Relaxed structures from a DFT study of the reaction Pb (adatom) + Si (top layer) → Pb (top layer) + Si (adatom) (an adatom's exchange into the top layer) on clean Si(001)-2×1, strained by −3.0% in its plane

They can include metastable forms and reference structures, such as a clean host or a free molecule. Learned potentials proposed many of the starting structures, and made any amorphous part.

A slab (H32PbSi112), relaxed in r2SCAN+rVV10 with the first 64 atoms held:
145
Lattice="14.9135 0 0 0 14.9135 0 0 0 25" pbc="T T F"
H 1.864 0.753 6
H 5.593 0.753 6
H 9.321 0.753 6
H 13.049 0.753 6
H 1.864 2.975 6
H 5.593 2.975 6
H 9.321 2.975 6
H 13.049 2.975 6
H 1.864 4.482 6
H 5.593 4.482 6
H 9.321 4.482 6
H 13.049 4.482 6
H 1.864 6.704 6
H 5.593 6.704 6
H 9.321 6.704 6
H 13.049 6.704 6
H 1.864 8.21 6
H 5.593 8.21 6
H 9.321 8.21 6
H 13.049 8.21 6
H 1.864 10.432 6
H 5.593 10.432 6
H 9.321 10.432 6
H 13.049 10.432 6
H 1.864 11.938 6
H 5.593 11.938 6
H 9.321 11.938 6
H 13.049 11.938 6
H 1.864 14.16 6
H 5.593 14.16 6
H 9.321 14.16 6
H 13.049 14.16 6
Si 1.864 1.864 6.993
Si 5.593 1.864 6.993
Si 9.321 1.864 6.993
Si 13.049 1.864 6.993
Si 1.864 5.593 6.993
Si 5.593 5.593 6.993
Si 9.321 5.593 6.993
Si 13.049 5.593 6.993
Si 1.864 9.321 6.993
Si 5.593 9.321 6.993
Si 9.321 9.321 6.993
Si 13.049 9.321 6.993
Si 1.864 13.049 6.993
Si 5.593 13.049 6.993
Si 9.321 13.049 6.993
Si 13.049 13.049 6.993
Si 0 1.864 8.38
Si 3.728 1.864 8.38
Si 7.457 1.864 8.38
Si 11.185 1.864 8.38
Si 0 5.593 8.38
Si 3.728 5.593 8.38
Si 7.457 5.593 8.38
Si 11.185 5.593 8.38
Si 0 9.321 8.38
Si 3.728 9.321 8.38
Si 7.457 9.321 8.38
Si 11.185 9.321 8.38
Si 0 13.049 8.38
Si 3.728 13.049 8.38
Si 7.457 13.049 8.38
Si 11.185 13.049 8.38
Si 3.795 0.001 9.773
Si 7.448 0.002 9.777
Si 11.239 0.001 9.776
Si 14.888 0.003 9.773
Si 3.749 3.725 9.761
Si 7.386 3.725 9.767
Si 11.199 3.728 9.764
Si 14.853 3.724 9.76
Si 3.788 7.459 9.767
Si 7.424 7.462 9.76
Si 11.236 7.458 9.764
Si 14.899 7.462 9.755
Si 3.754 11.185 9.767
Si 7.407 11.181 9.778
Si 11.203 11.181 9.769
Si 14.857 11.186 9.767
Si 1.888 0.003 11.065
Si 9.348 0.011 11.097
Si 1.842 3.719 11.052
Si 9.289 3.687 11.058
Si 1.884 7.461 11.06
Si 9.327 7.451 11.055
Si 1.847 11.186 11.062
Si 9.308 11.166 11.088
Si 5.556 3.717 11.246
Si 13.026 3.71 11.228
Si 5.615 7.456 11.248
Si 13.08 7.477 11.215
Si 13.025 11.199 11.24
Si 5.627 0.006 11.255
Si 13.068 0.017 11.256
Si 5.569 11.189 11.251
Si 1.865 1.869 12.434
Si 1.861 5.586 12.404
Si 9.238 5.573 12.373
Si 1.874 9.322 12.428
Si 9.331 13.038 12.436
Si 1.871 13.051 12.425
Si 9.351 1.867 12.481
Si 9.34 9.284 12.457
Si 13.049 5.602 12.602
Si 5.611 1.867 12.697
Si 13.012 1.875 12.704
Si 5.57 5.586 12.665
Si 5.596 9.321 12.681
Si 13.074 9.332 12.659
Si 5.606 13.052 12.685
Si 13.051 13.059 12.676
Si 11.051 5.595 13.799
Si 0.066 5.493 13.929
Si 3.642 1.753 13.987
Si 11.078 1.861 14.049
Si 0.071 1.988 13.966
Si 7.561 2.008 14.009
Si 7.513 5.412 13.97
Si 3.618 5.704 13.967
Si 3.643 9.203 13.985
Si 11.148 9.242 13.987
Si 7.545 9.442 13.998
Si 0.095 9.458 13.976
Si 0.092 12.946 13.97
Si 7.562 12.947 13.985
Si 3.648 13.168 13.977
Si 11.11 13.191 13.989
Si 0.989 0.016 14.722
Si 8.464 0.022 14.734
Si 2.714 3.728 14.734
Si 8.355 7.411 14.694
Si 0.97 7.464 14.712
Si 2.74 11.189 14.722
Si 10.213 11.214 14.74
Si 10.439 3.792 15.229
Si 10.612 7.382 15.328
Si 3.191 0.001 15.512
Si 10.665 0.032 15.501
Si 0.479 3.754 15.482
Si 3.174 7.447 15.507
Si 0.535 11.202 15.514
Si 8.008 11.195 15.518
Si 8.02 3.745 15.556
Pb 12.258 5.362 16.511

A slab (H32PbSi112), relaxed in r2SCAN+rVV10 with the first 64 atoms held:
145
Lattice="14.9135 0 0 0 14.9135 0 0 0 25" pbc="T T F"
H 1.864 0.753 6
H 5.593 0.753 6
H 9.321 0.753 6
H 13.049 0.753 6
H 1.864 2.975 6
H 5.593 2.975 6
H 9.321 2.975 6
H 13.049 2.975 6
H 1.864 4.482 6
H 5.593 4.482 6
H 9.321 4.482 6
H 13.049 4.482 6
H 1.864 6.704 6
H 5.593 6.704 6
H 9.321 6.704 6
H 13.049 6.704 6
H 1.864 8.21 6
H 5.593 8.21 6
H 9.321 8.21 6
H 13.049 8.21 6
H 1.864 10.432 6
H 5.593 10.432 6
H 9.321 10.432 6
H 13.049 10.432 6
H 1.864 11.938 6
H 5.593 11.938 6
H 9.321 11.938 6
H 13.049 11.938 6
H 1.864 14.16 6
H 5.593 14.16 6
H 9.321 14.16 6
H 13.049 14.16 6
Si 1.864 1.864 6.993
Si 5.593 1.864 6.993
Si 9.321 1.864 6.993
Si 13.049 1.864 6.993
Si 1.864 5.593 6.993
Si 5.593 5.593 6.993
Si 9.321 5.593 6.993
Si 13.049 5.593 6.993
Si 1.864 9.321 6.993
Si 5.593 9.321 6.993
Si 9.321 9.321 6.993
Si 13.049 9.321 6.993
Si 1.864 13.049 6.993
Si 5.593 13.049 6.993
Si 9.321 13.049 6.993
Si 13.049 13.049 6.993
Si 0 1.864 8.38
Si 3.728 1.864 8.38
Si 7.457 1.864 8.38
Si 11.185 1.864 8.38
Si 0 5.593 8.38
Si 3.728 5.593 8.38
Si 7.457 5.593 8.38
Si 11.185 5.593 8.38
Si 0 9.321 8.38
Si 3.728 9.321 8.38
Si 7.457 9.321 8.38
Si 11.185 9.321 8.38
Si 0 13.049 8.38
Si 3.728 13.049 8.38
Si 7.457 13.049 8.38
Si 11.185 13.049 8.38
Si 7.439 -0.001 9.768
Si 14.894 0 9.768
Si 3.746 3.724 9.763
Si 7.407 3.734 9.782
Si 11.195 3.739 9.78
Si 14.846 3.732 9.773
Si 3.783 7.45 9.762
Si 7.431 7.446 9.756
Si 11.253 7.45 9.76
Si 14.897 7.453 9.759
Si 3.742 11.189 9.764
Si 7.394 11.193 9.764
Si 11.21 11.195 9.763
Si 14.853 11.19 9.767
Si 3.799 14.907 9.777
Si 11.24 14.909 9.777
Si 9.342 7.453 11.035
Si 9.298 11.258 11.046
Si 1.89 0 11.064
Si 1.841 3.721 11.061
Si 9.3 3.777 11.113
Si 1.885 7.459 11.062
Si 1.839 11.182 11.066
Si 9.335 14.911 11.078
Si 13.078 0 11.25
Si 5.562 3.696 11.241
Si 5.614 7.427 11.228
Si 13.085 7.452 11.234
Si 5.56 11.186 11.235
Si 13.027 11.203 11.243
Si 13.014 3.74 11.259
Si 5.635 14.878 11.262
Si 9.338 9.352 12.298
Si 1.872 1.862 12.433
Si 9.337 1.878 12.413
Si 1.864 5.59 12.413
Si 1.861 9.318 12.435
Si 1.871 13.049 12.426
Si 9.34 5.661 12.516
Si 9.339 13.073 12.497
Si 5.557 9.302 12.621
Si 13.065 9.319 12.636
Si 5.601 1.831 12.68
Si 13.056 1.87 12.674
Si 5.578 5.558 12.663
Si 13.05 5.61 12.699
Si 5.627 13.011 12.719
Si 13.038 13.061 12.697
Si 7.557 9.343 13.794
Si 11.066 9.331 13.818
Si 7.576 1.865 13.949
Si 3.651 1.727 13.987
Si 11.103 1.768 13.966
Si 0.092 1.981 13.981
Si 7.486 5.356 14.025
Si 0.101 5.476 13.974
Si 3.632 5.694 13.967
Si 3.646 9.189 13.978
Si 0.076 9.44 13.98
Si 0.091 12.932 13.974
Si 3.648 13.15 13.976
Si 11.095 13.162 14.025
Si 11.138 5.744 14.087
Si 7.565 12.843 14.086
Si 8.361 7.363 14.613
Si 2.74 3.709 14.72
Si 10.206 3.743 14.745
Si 0.996 7.463 14.715
Si 2.74 11.17 14.722
Si 0.995 14.91 14.724
Si 8.517 14.821 14.76
Si 10.603 11.172 15.127
Si 10.56 7.644 15.388
Si 8.167 10.97 15.356
Si 10.715 0.03 15.536
Si 8.001 3.608 15.504
Si 0.538 3.729 15.515
Si 3.201 7.441 15.51
Si 0.536 11.185 15.512
Si 3.198 14.894 15.517
Pb 9.873 9.84 17.387

A slab (H32PbSi112), relaxed in r2SCAN+rVV10 with the first 64 atoms held:
145
Lattice="14.9135 0 0 0 14.9135 0 0 0 25" pbc="T T F"
H 1.864 0.753 6
H 5.593 0.753 6
H 9.321 0.753 6
H 13.049 0.753 6
H 1.864 2.975 6
H 5.593 2.975 6
H 9.321 2.975 6
H 13.049 2.975 6
H 1.864 4.482 6
H 5.593 4.482 6
H 9.321 4.482 6
H 13.049 4.482 6
H 1.864 6.704 6
H 5.593 6.704 6
H 9.321 6.704 6
H 13.049 6.704 6
H 1.864 8.21 6
H 5.593 8.21 6
H 9.321 8.21 6
H 13.049 8.21 6
H 1.864 10.432 6
H 5.593 10.432 6
H 9.321 10.432 6
H 13.049 10.432 6
H 1.864 11.938 6
H 5.593 11.938 6
H 9.321 11.938 6
H 13.049 11.938 6
H 1.864 14.16 6
H 5.593 14.16 6
H 9.321 14.16 6
H 13.049 14.16 6
Si 1.864 1.864 6.993
Si 5.593 1.864 6.993
Si 9.321 1.864 6.993
Si 13.049 1.864 6.993
Si 1.864 5.593 6.993
Si 5.593 5.593 6.993
Si 9.321 5.593 6.993
Si 13.049 5.593 6.993
Si 1.864 9.321 6.993
Si 5.593 9.321 6.993
Si 9.321 9.321 6.993
Si 13.049 9.321 6.993
Si 1.864 13.049 6.993
Si 5.593 13.049 6.993
Si 9.321 13.049 6.993
Si 13.049 13.049 6.993
Si 0 1.864 8.38
Si 3.728 1.864 8.38
Si 7.457 1.864 8.38
Si 11.185 1.864 8.38
Si 0 5.593 8.38
Si 3.728 5.593 8.38
Si 7.457 5.593 8.38
Si 11.185 5.593 8.38
Si 0 9.321 8.38
Si 3.728 9.321 8.38
Si 7.457 9.321 8.38
Si 11.185 9.321 8.38
Si 0 13.049 8.38
Si 3.728 13.049 8.38
Si 7.457 13.049 8.38
Si 11.185 13.049 8.38
Si 3.797 0.003 9.773
Si 7.448 0.012 9.781
Si 11.235 0.006 9.783
Si 3.744 3.724 9.759
Si 7.387 3.721 9.76
Si 11.21 3.717 9.756
Si 14.859 3.721 9.762
Si 3.79 7.461 9.767
Si 7.432 7.468 9.763
Si 11.248 7.465 9.764
Si 14.901 7.461 9.764
Si 3.748 11.185 9.768
Si 7.402 11.181 9.777
Si 11.202 11.184 9.768
Si 14.843 11.178 9.777
Si 14.897 14.91 9.763
Si 9.298 3.727 11.033
Si 9.344 7.535 11.046
Si 9.344 0.054 11.115
Si 1.843 3.73 11.062
Si 1.89 7.455 11.066
Si 1.839 11.183 11.064
Si 9.307 11.184 11.078
Si 1.888 14.907 11.061
Si 5.556 3.724 11.234
Si 13.028 3.699 11.228
Si 5.615 7.475 11.244
Si 13.083 7.457 11.234
Si 13.08 14.88 11.241
Si 5.629 0.012 11.259
Si 13.006 11.148 11.262
Si 5.564 11.185 11.25
Si 9.301 5.627 12.293
Si 1.864 1.861 12.415
Si 1.866 5.59 12.433
Si 1.857 9.32 12.429
Si 1.857 13.047 12.43
Si 9.306 13.066 12.411
Si 9.301 1.939 12.52
Si 9.303 9.348 12.5
Si 5.576 5.59 12.637
Si 13.085 5.574 12.621
Si 13.063 1.828 12.663
Si 5.592 1.882 12.699
Si 5.604 9.333 12.697
Si 13.013 9.282 12.719
Si 13.042 13.016 12.68
Si 5.586 13.055 12.675
Si 7.577 5.602 13.816
Si 11.081 5.612 13.787
Si 11.065 13.045 13.947
Si 11.16 1.623 14.032
Si 3.628 1.748 13.976
Si 0.095 1.963 13.969
Si 0.083 5.46 13.976
Si 3.651 5.712 13.979
Si 3.639 9.203 13.976
Si 0.079 9.42 13.977
Si 7.547 9.432 14.027
Si 0.079 12.91 13.986
Si 7.541 12.951 13.964
Si 3.635 13.166 13.98
Si 7.502 2.016 14.091
Si 11.078 9.109 14.091
Si 10.28 3.63 14.606
Si 8.435 0.013 14.743
Si 2.731 3.735 14.716
Si 0.988 7.44 14.722
Si 2.734 11.181 14.724
Si 0.989 14.892 14.721
Si 10.125 11.087 14.76
Si 8.035 7.441 15.131
Si 8.084 3.918 15.39
Si 10.473 7.234 15.357
Si 3.19 -0.001 15.515
Si 0.526 3.712 15.509
Si 3.192 7.456 15.513
Si 0.531 11.165 15.517
Si 7.928 11.215 15.537
Si 10.64 14.786 15.504
Pb 8.763 6.117 17.394

A slab (H32PbSi112), relaxed in r2SCAN+rVV10 with the first 64 atoms held:
145
Lattice="14.9135 0 0 0 14.9135 0 0 0 25" pbc="T T F"
H 1.864 0.753 6
H 5.593 0.753 6
H 9.321 0.753 6
H 13.049 0.753 6
H 1.864 2.975 6
H 5.593 2.975 6
H 9.321 2.975 6
H 13.049 2.975 6
H 1.864 4.482 6
H 5.593 4.482 6
H 9.321 4.482 6
H 13.049 4.482 6
H 1.864 6.704 6
H 5.593 6.704 6
H 9.321 6.704 6
H 13.049 6.704 6
H 1.864 8.21 6
H 5.593 8.21 6
H 9.321 8.21 6
H 13.049 8.21 6
H 1.864 10.432 6
H 5.593 10.432 6
H 9.321 10.432 6
H 13.049 10.432 6
H 1.864 11.938 6
H 5.593 11.938 6
H 9.321 11.938 6
H 13.049 11.938 6
H 1.864 14.16 6
H 5.593 14.16 6
H 9.321 14.16 6
H 13.049 14.16 6
Si 1.864 1.864 6.993
Si 5.593 1.864 6.993
Si 9.321 1.864 6.993
Si 13.049 1.864 6.993
Si 1.864 5.593 6.993
Si 5.593 5.593 6.993
Si 9.321 5.593 6.993
Si 13.049 5.593 6.993
Si 1.864 9.321 6.993
Si 5.593 9.321 6.993
Si 9.321 9.321 6.993
Si 13.049 9.321 6.993
Si 1.864 13.049 6.993
Si 5.593 13.049 6.993
Si 9.321 13.049 6.993
Si 13.049 13.049 6.993
Si 0 1.864 8.38
Si 3.728 1.864 8.38
Si 7.457 1.864 8.38
Si 11.185 1.864 8.38
Si 0 5.593 8.38
Si 3.728 5.593 8.38
Si 7.457 5.593 8.38
Si 11.185 5.593 8.38
Si 0 9.321 8.38
Si 3.728 9.321 8.38
Si 7.457 9.321 8.38
Si 11.185 9.321 8.38
Si 0 13.049 8.38
Si 3.728 13.049 8.38
Si 7.457 13.049 8.38
Si 11.185 13.049 8.38
Si 14.896 0.004 9.763
Si 3.748 3.728 9.768
Si 7.402 3.733 9.777
Si 11.202 3.73 9.768
Si 14.843 3.735 9.777
Si 7.433 7.447 9.763
Si 11.248 7.449 9.764
Si 3.79 7.452 9.767
Si 14.9 7.453 9.764
Si 3.745 11.189 9.759
Si 7.388 11.192 9.76
Si 11.211 11.196 9.756
Si 14.859 11.192 9.762
Si 3.796 14.91 9.773
Si 7.447 14.903 9.78
Si 11.235 14.907 9.782
Si 9.345 7.387 11.047
Si 9.299 11.189 11.034
Si 1.887 0.007 11.061
Si 1.838 3.73 11.064
Si 9.307 3.732 11.078
Si 1.89 7.458 11.066
Si 1.844 11.183 11.062
Si 9.342 14.867 11.112
Si 13.08 0.032 11.241
Si 5.564 3.729 11.249
Si 5.615 7.44 11.244
Si 13.082 7.455 11.235
Si 5.557 11.19 11.234
Si 13.028 11.213 11.228
Si 13.007 3.763 11.262
Si 5.628 14.903 11.258
Si 9.304 9.292 12.302
Si 1.857 1.867 12.432
Si 9.305 1.851 12.413
Si 1.857 5.593 12.428
Si 1.867 9.323 12.433
Si 1.864 13.052 12.414
Si 9.303 5.571 12.496
Si 9.301 12.981 12.512
Si 5.578 9.325 12.637
Si 13.083 9.338 12.621
Si 5.585 1.859 12.673
Si 13.041 1.896 12.68
Si 5.604 5.582 12.697
Si 13.015 5.629 12.718
Si 5.591 13.033 12.698
Si 13.064 13.082 12.663
Si 7.576 9.314 13.822
Si 11.085 9.294 13.799
Si 11.066 1.862 13.95
Si 3.636 1.75 13.98
Si 0.077 1.999 13.986
Si 7.539 1.962 13.965
Si 0.08 5.489 13.978
Si 7.548 5.481 14.024
Si 3.638 5.713 13.976
Si 3.652 9.204 13.978
Si 0.083 9.449 13.975
Si 0.095 12.945 13.968
Si 3.628 13.169 13.975
Si 11.155 13.28 14.023
Si 11.075 5.797 14.083
Si 7.503 12.897 14.084
Si 10.28 11.274 14.614
Si 0.988 0.017 14.72
Si 2.733 3.735 14.724
Si 0.988 7.468 14.722
Si 2.731 11.181 14.714
Si 8.434 14.899 14.742
Si 10.126 3.819 14.763
Si 8.039 7.47 15.13
Si 10.481 7.667 15.362
Si 8.08 11.001 15.394
Si 3.19 0.003 15.515
Si 10.638 0.116 15.501
Si 0.53 3.745 15.518
Si 7.926 3.698 15.536
Si 3.193 7.46 15.513
Si 0.527 11.197 15.509
Pb 8.772 8.788 17.395

A slab (H32PbSi112), relaxed in r2SCAN+rVV10 with the first 64 atoms held:
145
Lattice="14.9135 0 0 0 14.9135 0 0 0 25" pbc="T T F"
H 1.864 0.753 6
H 5.593 0.753 6
H 9.321 0.753 6
H 13.049 0.753 6
H 1.864 2.975 6
H 5.593 2.975 6
H 9.321 2.975 6
H 13.049 2.975 6
H 1.864 4.482 6
H 5.593 4.482 6
H 9.321 4.482 6
H 13.049 4.482 6
H 1.864 6.704 6
H 5.593 6.704 6
H 9.321 6.704 6
H 13.049 6.704 6
H 1.864 8.21 6
H 5.593 8.21 6
H 9.321 8.21 6
H 13.049 8.21 6
H 1.864 10.432 6
H 5.593 10.432 6
H 9.321 10.432 6
H 13.049 10.432 6
H 1.864 11.938 6
H 5.593 11.938 6
H 9.321 11.938 6
H 13.049 11.938 6
H 1.864 14.16 6
H 5.593 14.16 6
H 9.321 14.16 6
H 13.049 14.16 6
Si 1.864 1.864 6.993
Si 5.593 1.864 6.993
Si 9.321 1.864 6.993
Si 13.049 1.864 6.993
Si 1.864 5.593 6.993
Si 5.593 5.593 6.993
Si 9.321 5.593 6.993
Si 13.049 5.593 6.993
Si 1.864 9.321 6.993
Si 5.593 9.321 6.993
Si 9.321 9.321 6.993
Si 13.049 9.321 6.993
Si 1.864 13.049 6.993
Si 5.593 13.049 6.993
Si 9.321 13.049 6.993
Si 13.049 13.049 6.993
Si 0 1.864 8.38
Si 3.728 1.864 8.38
Si 7.457 1.864 8.38
Si 11.185 1.864 8.38
Si 0 5.593 8.38
Si 3.728 5.593 8.38
Si 7.457 5.593 8.38
Si 11.185 5.593 8.38
Si 0 9.321 8.38
Si 3.728 9.321 8.38
Si 7.457 9.321 8.38
Si 11.185 9.321 8.38
Si 0 13.049 8.38
Si 3.728 13.049 8.38
Si 7.457 13.049 8.38
Si 11.185 13.049 8.38
Si 3.753 0.003 9.774
Si 7.403 0.001 9.776
Si 11.193 0.002 9.778
Si 14.847 0.001 9.774
Si 3.789 3.723 9.76
Si 7.443 3.728 9.765
Si 11.256 3.725 9.767
Si 14.894 3.725 9.762
Si 3.744 7.462 9.755
Si 7.406 7.458 9.763
Si 11.218 7.461 9.76
Si 14.854 7.459 9.768
Si 3.785 11.186 9.767
Si 7.438 11.182 9.769
Si 11.235 11.181 9.778
Si 14.887 11.185 9.767
Si 1.84 0.006 11.066
Si 9.293 0.011 11.097
Si 1.887 3.722 11.053
Si 9.354 3.688 11.059
Si 1.845 7.462 11.06
Si 9.315 7.45 11.054
Si 1.881 11.19 11.062
Si 9.333 11.168 11.088
Si 5.616 3.709 11.228
Si 13.086 3.718 11.247
Si 5.562 7.476 11.216
Si 13.027 7.456 11.248
Si 5.617 11.2 11.24
Si 5.574 0.016 11.256
Si 13.015 0.006 11.255
Si 13.072 11.188 11.251
Si 1.862 1.872 12.434
Si 1.869 5.589 12.405
Si 9.408 5.574 12.374
Si 1.853 9.325 12.425
Si 9.31 13.039 12.439
Si 1.858 13.053 12.427
Si 9.291 1.868 12.48
Si 9.302 9.285 12.454
Si 5.594 5.601 12.601
Si 5.63 1.874 12.704
Si 13.032 1.867 12.698
Si 13.071 5.585 12.666
Si 5.567 9.332 12.658
Si 13.045 9.321 12.681
Si 5.591 13.059 12.676
Si 13.035 13.052 12.685
Si 7.593 5.592 13.799
Si 3.665 5.493 13.93
Si 0.086 1.751 13.991
Si 7.565 1.861 14.047
Si 3.657 1.988 13.965
Si 11.08 2.005 14.008
Si 11.131 5.409 13.974
Si 0.111 5.699 13.968
Si 0.085 9.201 13.984
Si 7.495 9.24 13.985
Si 11.094 9.438 13.997
Si 3.631 9.46 13.974
Si 3.637 12.945 13.973
Si 11.08 12.943 13.987
Si 0.08 13.166 13.978
Si 7.53 13.19 13.992
Si 2.74 0.016 14.722
Si 10.178 0.019 14.734
Si 1.014 3.725 14.739
Si 10.286 7.407 14.698
Si 2.757 7.464 14.708
Si 0.987 11.186 14.723
Si 8.428 11.212 14.741
Si 8.207 3.79 15.228
Si 8.027 7.381 15.325
Si 7.978 0.032 15.5
Si 3.251 3.754 15.482
Si 0.555 7.445 15.505
Si 3.192 11.201 15.516
Si 10.633 11.191 15.519
Si 0.538 14.911 15.513
Si 10.626 3.74 15.56
Pb 6.385 5.355 16.512

A slab (H32PbSi112), relaxed in r2SCAN+rVV10 with the first 64 atoms held:
145
Lattice="14.9135 0 0 0 14.9135 0 0 0 25" pbc="T T F"
H 1.864 0.753 6
H 5.593 0.753 6
H 9.321 0.753 6
H 13.049 0.753 6
H 1.864 2.975 6
H 5.593 2.975 6
H 9.321 2.975 6
H 13.049 2.975 6
H 1.864 4.482 6
H 5.593 4.482 6
H 9.321 4.482 6
H 13.049 4.482 6
H 1.864 6.704 6
H 5.593 6.704 6
H 9.321 6.704 6
H 13.049 6.704 6
H 1.864 8.21 6
H 5.593 8.21 6
H 9.321 8.21 6
H 13.049 8.21 6
H 1.864 10.432 6
H 5.593 10.432 6
H 9.321 10.432 6
H 13.049 10.432 6
H 1.864 11.938 6
H 5.593 11.938 6
H 9.321 11.938 6
H 13.049 11.938 6
H 1.864 14.16 6
H 5.593 14.16 6
H 9.321 14.16 6
H 13.049 14.16 6
Si 1.864 1.864 6.993
Si 5.593 1.864 6.993
Si 9.321 1.864 6.993
Si 13.049 1.864 6.993
Si 1.864 5.593 6.993
Si 5.593 5.593 6.993
Si 9.321 5.593 6.993
Si 13.049 5.593 6.993
Si 1.864 9.321 6.993
Si 5.593 9.321 6.993
Si 9.321 9.321 6.993
Si 13.049 9.321 6.993
Si 1.864 13.049 6.993
Si 5.593 13.049 6.993
Si 9.321 13.049 6.993
Si 13.049 13.049 6.993
Si 0 1.864 8.38
Si 3.728 1.864 8.38
Si 7.457 1.864 8.38
Si 11.185 1.864 8.38
Si 0 5.593 8.38
Si 3.728 5.593 8.38
Si 7.457 5.593 8.38
Si 11.185 5.593 8.38
Si 0 9.321 8.38
Si 3.728 9.321 8.38
Si 7.457 9.321 8.38
Si 11.185 9.321 8.38
Si 0 13.049 8.38
Si 3.728 13.049 8.38
Si 7.457 13.049 8.38
Si 11.185 13.049 8.38
Si 3.743 0.005 9.773
Si 7.387 0 9.769
Si 11.197 -0.001 9.764
Si 14.863 0.007 9.782
Si 3.774 3.725 9.758
Si 7.47 3.72 9.753
Si 11.232 3.728 9.771
Si 14.897 3.724 9.762
Si 3.744 7.455 9.766
Si 7.413 7.466 9.756
Si 11.203 7.46 9.752
Si 14.856 7.458 9.765
Si 3.781 11.187 9.774
Si 7.433 11.176 9.788
Si 11.229 11.184 9.778
Si 14.91 11.186 9.773
Si 1.851 0.025 11.102
Si 1.881 3.751 11.075
Si 9.346 3.75 11.104
Si 1.837 7.483 11.073
Si 9.311 7.46 11.057
Si 1.895 11.175 11.099
Si 9.337 11.152 11.109
Si 9.289 14.906 11.061
Si 5.634 3.673 11.172
Si 13.074 3.722 11.224
Si 5.584 7.484 11.209
Si 13.015 7.478 11.219
Si 13.078 11.204 11.227
Si 13.015 14.911 11.239
Si 5.598 11.161 11.262
Si 5.556 14.896 11.252
Si 9.319 1.856 12.433
Si 1.782 5.615 12.434
Si 9.309 13.046 12.437
Si 1.872 13.06 12.445
Si 1.897 1.915 12.475
Si 5.653 5.555 12.507
Si 9.296 5.637 12.46
Si 1.896 9.311 12.479
Si 9.319 9.268 12.481
Si 13.01 5.6 12.612
Si 13.065 9.346 12.641
Si 5.62 1.857 12.67
Si 13.03 1.861 12.66
Si 5.548 9.301 12.712
Si 5.591 13.033 12.686
Si 13.051 13.056 12.678
Si 3.706 5.566 13.738
Si 0.062 1.748 13.969
Si 7.547 1.7 13.995
Si 3.703 1.962 14.025
Si 11.094 1.985 13.985
Si 11.107 5.518 13.957
Si 7.477 5.657 13.95
Si 14.901 5.801 13.958
Si 0.078 9.213 13.964
Si 7.507 9.217 13.982
Si 11.147 9.437 13.974
Si 3.649 12.898 14.003
Si 11.096 12.95 13.976
Si 0.091 13.169 13.983
Si 7.534 13.176 13.999
Si 3.607 9.276 14.076
Si 8.434 3.701 14.648
Si 10.186 0.008 14.737
Si 0.789 3.795 14.675
Si 0.988 11.18 14.732
Si 8.44 11.187 14.677
Si 2.76 14.888 14.758
Si 10.344 7.484 14.852
Si 2.807 7.327 15.186
Si 3.054 3.854 15.288
Si 0.546 0.012 15.504
Si 10.625 3.759 15.474
Si 0.433 7.485 15.532
Si 3.184 11.133 15.508
Si 10.638 11.189 15.482
Si 7.985 14.898 15.55
Pb 7.811 7.409 16.035
Si 4.284 5.737 16.057
